Relaxed crystal structures

Ca2Ti2O5Cl2 (I4/mmm), relaxed in optB86b-vdW:
{"group": "I4/mmm", "cell": {"a": 3.735, "c": 24.184}, "sites": [["Ca", "4e", 0, 0, 0.3442], ["Ti", "4e", 0, 0, 0.0744], ["O", "2a", 0, 0, 0], ["O", "8g", 0, 0.5, 0.0968], ["Cl", "4e", 0, 0, 0.2039]]}

Ba2Hf2O5Cl2 (I4/mmm), relaxed in optB86b-vdW:
{"group": "I4/mmm", "cell": {"a": 4.04, "c": 26.144}, "sites": [["Ba", "4e", 0, 0, 0.3379], ["Hf", "4e", 0, 0, 0.074], ["O", "2a", 0, 0, 0], ["O", "8g", 0, 0.5, 0.0961], ["Cl", "4e", 0, 0, 0.2074]]}

Ba3Lu2O5Cl2 (I4/mmm), relaxed in optB86b-vdW:
{"group": "I4/mmm", "cell": {"a": 4.348, "c": 24.625}, "sites": [["Ba", "2b", 0, 0, 0.5], ["Ba", "4e", 0, 0, 0.3385], ["Lu", "4e", 0, 0, 0.0846], ["O", "2a", 0, 0, 0], ["O", "8g", 0, 0.5, 0.0954], ["Cl", "4e", 0, 0, 0.2048]]}

BaSbO2Cl (Cmcm), relaxed in optB86b-vdW:
{"group": "Cmcm", "cell": {"a": 5.85, "b": 12.714, "c": 5.57}, "sites": [["Ba", "4c", 0, 0.3721, 0.25], ["Sb", "4c", 0, 0.0714, 0.25], ["Cl", "4c", 0, 0.7476, 0.25], ["O", "8e", 0.2202, 0, 0]]}

BaBO2Cl (P21), relaxed in optB86b-vdW:
{"group": "P2_1", "cell": {"a": 5.968, "b": 4.443, "c": 8.038, "beta": 118.52}, "sites": [["Ba", "2a", 0.5934, 0.932, 0.2542], ["Cl", "2a", 0.1999, 0.9353, 0.4275], ["B", "2a", 0.1209, 0.3549, 0.0208], ["O", "2a", 0.3564, 0.4475, 0.0645], ["O", "2a", 0.0797, 0.0391, -0.0021]]}

Ba2Si2O5Cl2 (R32), relaxed in optB86b-vdW:
{"group": "R32", "cell": {"a": 4.822, "c": 31.298}, "sites": [["Ba", "6c", 0, 0, 0.0953], ["Cl", "6c", 0, 0, 0.1988], ["Si", "6c", 0, 0, 0.3531], ["O", "6c", 0, 0, 0.4039], ["O", "9d", 0.3649, 0, 0]]}

Ba3Sc2O5Cl2 (I4/mmm), relaxed in optB86b-vdW:
{"group": "I4/mmm", "cell": {"a": 4.203, "c": 24.427}, "sites": [["Ba", "2b", 0, 0, 0.5], ["Ba", "4e", 0, 0, 0.3403], ["Sc", "4e", 0, 0, 0.0808], ["O", "2a", 0, 0, 0], ["O", "8g", 0, 0.5, 0.0911], ["Cl", "4e", 0, 0, 0.2038]]}

BaBO2Cl (P21), relaxed in r2SCAN:
{"group": "P2_1", "cell": {"a": 6.013, "b": 4.444, "c": 8.157, "beta": 118.85}, "sites": [["Ba", "2a", 0.5908, 0.932, 0.2525], ["Cl", "2a", 0.2009, 0.9341, 0.4296], ["B", "2a", 0.1197, 0.3584, 0.0195], ["O", "2a", 0.3523, 0.448, 0.0609], ["O", "2a", 0.0777, 0.0445, 0.0014]]}
